Relaxed structures from a DFT study of one Pt atom on free-standing monolayer 1H-WSe2 with a vacancy of one W and all its six Se neighbours

They can include metastable forms and reference structures, such as a clean host or a free molecule. Learned potentials proposed many of the starting structures, and made any amorphous part.

A slab (PtSe48W26), relaxed in r2SCAN+rVV10:
75
Lattice="14.8463 8.5715 0 -14.8463 8.5715 0 0 0 17" pbc="T T F"
Se -3.08 1.862 6.843
Se 1.593 4.641 6.841
Se -4.932 4.741 6.847
Se -1.616 4.673 6.829
Se -8.261 4.77 6.841
Se -10.032 7.632 6.841
Se -6.629 7.633 6.844
Se -3.294 7.617 6.845
Se -0.001 7.605 6.841
Se 3.295 7.587 6.844
Se 6.635 7.613 6.846
Se -4.936 10.512 6.846
Se -1.625 10.527 6.846
Se 1.64 10.502 6.847
Se 4.949 10.483 6.845
Se 8.304 10.474 6.846
Se 3.239 13.409 6.829
Se 0.072 13.546 6.843
Se 2.971 1.716 6.899
Se 4.915 4.697 6.856
Se 8.296 4.79 6.852
Se 10.074 7.686 6.863
Se -8.322 10.481 6.856
Se -3.154 13.454 6.862
W -4.866 2.832 8.5
W -1.387 2.825 8.5
W 1.304 2.795 8.5
W 4.812 2.779 8.5
W -6.601 5.715 8.5
W -3.279 5.688 8.5
W -0.013 5.672 8.5
W 3.267 5.659 8.5
W 6.604 5.7 8.5
W 9.993 5.77 8.5
W -11.775 8.304 8.5
Pt 14.31 8.263 8.5
W -8.313 8.573 8.5
W -4.954 8.586 8.5
W -1.64 8.591 8.5
W 1.648 8.57 8.5
W 4.957 8.561 8.5
W 8.318 8.575 8.5
W 11.814 8.603 8.5
W -6.609 11.442 8.5
W 6.619 11.428 8.5
W -3.262 11.489 8.5
W 0.018 11.514 8.5
W 3.286 11.461 8.5
W 4.905 14.297 8.5
W -1.49 14.503 8.5
W 1.752 14.531 8.5
Se 2.97 1.716 10.101
Se 4.915 4.697 10.145
Se 8.296 4.79 10.149
Se 10.075 7.686 10.137
Se -8.322 10.481 10.145
Se -3.154 13.455 10.137
Se -3.079 1.862 10.158
Se 1.593 4.64 10.159
Se -4.932 4.741 10.153
Se -1.615 4.673 10.171
Se -8.261 4.77 10.159
Se -10.032 7.632 10.159
Se -6.629 7.633 10.156
Se -3.294 7.617 10.156
Se -0.001 7.605 10.159
Se 3.295 7.587 10.156
Se 6.635 7.613 10.155
Se -4.936 10.512 10.155
Se -1.625 10.527 10.155
Se 1.64 10.502 10.153
Se 4.949 10.483 10.156
Se 8.304 10.474 10.155
Se 3.239 13.409 10.171
Se 0.072 13.547 10.158

A slab (PtSe48W26), relaxed in r2SCAN+rVV10:
75
Lattice="14.8463 8.5715 0 -14.8463 8.5715 0 0 0 17" pbc="T T F"
Se -3.052 1.762 6.845
Se 3.051 1.762 6.845
Se -4.918 4.712 6.848
Se 4.917 4.712 6.848
Se -8.282 4.782 6.846
Se 8.281 4.782 6.846
Se 0 7.58 6.846
Se -8.307 10.474 6.848
Se -1.622 10.528 6.848
Se 1.621 10.529 6.848
Se 8.306 10.474 6.848
Se 0 13.619 6.845
Se -1.595 4.576 6.867
Se 1.594 4.576 6.867
Se -6.633 7.621 6.85
Se -3.284 7.589 6.85
Se 3.283 7.589 6.851
Se 6.632 7.621 6.85
Se -10.086 7.665 6.867
Se 10.085 7.664 6.867
Se -4.931 10.505 6.851
Se 4.929 10.505 6.851
Se -3.166 13.474 6.867
Se 3.165 13.474 6.867
Pt -0.001 0.001 8.5
W -1.382 2.618 8.5
W 1.381 2.618 8.5
W -4.843 2.796 8.5
W 4.842 2.796 8.5
W -3.267 5.644 8.5
W 0 5.633 8.5
W 3.266 5.644 8.5
W -6.6 5.698 8.5
W 6.599 5.698 8.5
W -9.968 5.755 8.5
W 9.967 5.755 8.5
W -11.889 8.459 8.5
W 11.887 8.459 8.5
W -8.326 8.578 8.5
W -4.949 8.572 8.5
W -1.635 8.579 8.5
W 1.634 8.579 8.5
W 4.948 8.572 8.5
W 8.325 8.578 8.5
W -6.613 11.438 8.5
W 6.612 11.438 8.5
W -3.255 11.493 8.5
W 3.254 11.493 8.5
W -0.001 11.552 8.5
W -1.577 14.637 8.5
W 1.576 14.637 8.5
Se -1.595 4.576 10.133
Se 1.594 4.576 10.133
Se -6.633 7.621 10.15
Se -3.284 7.589 10.15
Se 3.283 7.589 10.15
Se 6.632 7.621 10.15
Se -10.087 7.665 10.133
Se 10.085 7.664 10.133
Se -4.93 10.505 10.15
Se 4.929 10.505 10.15
Se -3.166 13.474 10.134
Se 3.165 13.474 10.133
Se -3.052 1.762 10.155
Se 3.051 1.762 10.155
Se -4.918 4.712 10.152
Se 4.917 4.712 10.152
Se -8.282 4.782 10.154
Se 8.281 4.782 10.154
Se 0 7.58 10.154
Se -8.307 10.474 10.152
Se -1.622 10.528 10.152
Se 1.621 10.529 10.152
Se 8.306 10.474 10.152
Se -0.001 13.62 10.155
